Relaxed structures from a DFT study of PF3 adsorbed on Si-terminated hexagonal MoSi2(10-11)

They can include metastable forms and reference structures, such as a clean host or a free molecule. Learned potentials proposed many of the starting structures, and made any amorphous part.

A slab (F3Mo18PSi42), relaxed in rev-vdW-DF2 with the first 27 atoms held:
64
Lattice="10.3614 0 0 -1.1248 10.3002 0 0 0 22.5" pbc="T T F"
Si 4.466 0.665 6
Si 9.451 2.389 6.018
Si 7.545 4.098 6
Si 2.169 5.822 6.018
Si 0.262 7.532 6
Si 5.248 9.255 6.018
Si 1.502 1.751 6.596
Si 4.58 5.184 6.596
Si 7.659 8.617 6.596
Si 7.383 1.099 7.139
Mo 5.476 2.832 7.148
Si 0.1 4.532 7.139
Mo 8.555 6.265 7.148
Si 3.179 7.965 7.139
Mo 1.273 9.699 7.148
Mo 9.818 0.487 7.717
Mo 2.536 3.92 7.717
Mo 5.614 7.354 7.717
Si 3.408 1.566 8.296
Mo 8.417 3.292 8.287
Si 6.487 4.999 8.296
Mo 1.134 6.726 8.287
Si -0.796 8.433 8.296
Mo 4.213 10.159 8.287
Si 0.491 2.657 8.839
Si 3.57 6.09 8.839
Si 6.649 9.524 8.839
Si 1.392 0.368 9.373
Si 6.37 2.101 9.419
Si 4.477 3.804 9.37
Si 9.454 5.528 9.433
Si 7.532 7.239 9.38
Si 2.158 8.964 9.429
Si 1.507 4.899 10.046
Si 8.777 1.467 10.075
Si 4.565 8.347 10.079
Mo 2.349 2.552 10.48
Mo 5.447 5.992 10.477
Mo 8.502 9.404 10.486
Si 4.273 0.828 10.573
Si 7.357 4.268 10.601
Si 0.073 7.705 10.621
Mo 6.7 0.198 11.168
Mo 9.786 3.62 11.153
Mo 2.52 7.043 11.163
Mo 5.262 3.028 11.604
Mo 1.065 9.925 11.611
Si 3.385 4.685 11.835
Mo 8.361 6.482 11.772
Si 6.457 8.159 11.844
Si 0.323 1.284 11.853
Si 7.678 2.384 12.217
Si 0.485 5.765 12.178
Si 3.453 9.287 12.236
Si 8.743 0.061 12.826
Si 3.238 1.735 12.823
Si 6.067 5.095 12.812
Si 4.565 6.94 12.824
Si 9.395 8.761 12.832
Si 1.492 3.441 12.863
P 8.481 6.146 14.116
F 8.418 4.689 14.759
F -0.546 6.547 14.909
F 7.493 6.868 15.123

A slab (F3Mo18PSi42), relaxed in rev-vdW-DF2 with the first 27 atoms held:
64
Lattice="10.3614 0 0 -1.1248 10.3002 0 0 0 22.5" pbc="T T F"
Si 4.466 0.665 6
Si 9.451 2.389 6.018
Si 7.545 4.098 6
Si 2.169 5.822 6.018
Si 0.262 7.532 6
Si 5.248 9.255 6.018
Si 1.502 1.751 6.596
Si 4.58 5.184 6.596
Si 7.659 8.617 6.596
Si 7.383 1.099 7.139
Mo 5.476 2.832 7.148
Si 0.1 4.532 7.139
Mo 8.555 6.265 7.148
Si 3.179 7.965 7.139
Mo 1.273 9.699 7.148
Mo 9.818 0.487 7.717
Mo 2.536 3.92 7.717
Mo 5.614 7.354 7.717
Si 3.408 1.566 8.296
Mo 8.417 3.292 8.287
Si 6.487 4.999 8.296
Mo 1.134 6.726 8.287
Si -0.796 8.433 8.296
Mo 4.213 10.159 8.287
Si 0.491 2.657 8.839
Si 3.57 6.09 8.839
Si 6.649 9.524 8.839
Si 1.386 0.373 9.371
Si 4.478 3.8 9.37
Si 9.451 5.547 9.415
Si 7.548 7.245 9.378
Si 2.166 8.977 9.421
Si 6.342 2.07 9.451
Si 8.765 1.477 10.127
Si 1.492 4.908 10.06
Si 4.586 8.361 10.094
Mo 2.347 2.561 10.47
Si 7.353 4.295 10.539
Mo 5.428 5.989 10.482
Mo 8.473 9.424 10.5
Si 4.299 0.845 10.622
Si 0.073 7.702 10.565
Mo 9.781 3.644 11.144
Mo 2.503 7.043 11.141
Mo 6.738 0.17 11.56
Mo 5.25 3.055 11.626
Mo 8.36 6.469 11.615
Mo 1.064 9.908 11.598
Si 3.375 4.695 11.834
Si 6.483 8.083 11.811
Si 0.389 1.353 11.851
Si 7.695 2.596 12.226
Si 0.398 5.83 12.216
Si 3.379 9.158 12.198
Si 3.148 1.749 12.814
Si 6.328 5.172 12.83
Si 4.523 6.814 12.841
Si -0.853 8.496 12.821
Si 9.106 0 12.887
Si 1.48 3.508 12.853
P 6.48 0.256 13.941
F 5.069 0.44 14.662
F 7.2 1.356 14.841
F 5.771 9.294 14.81
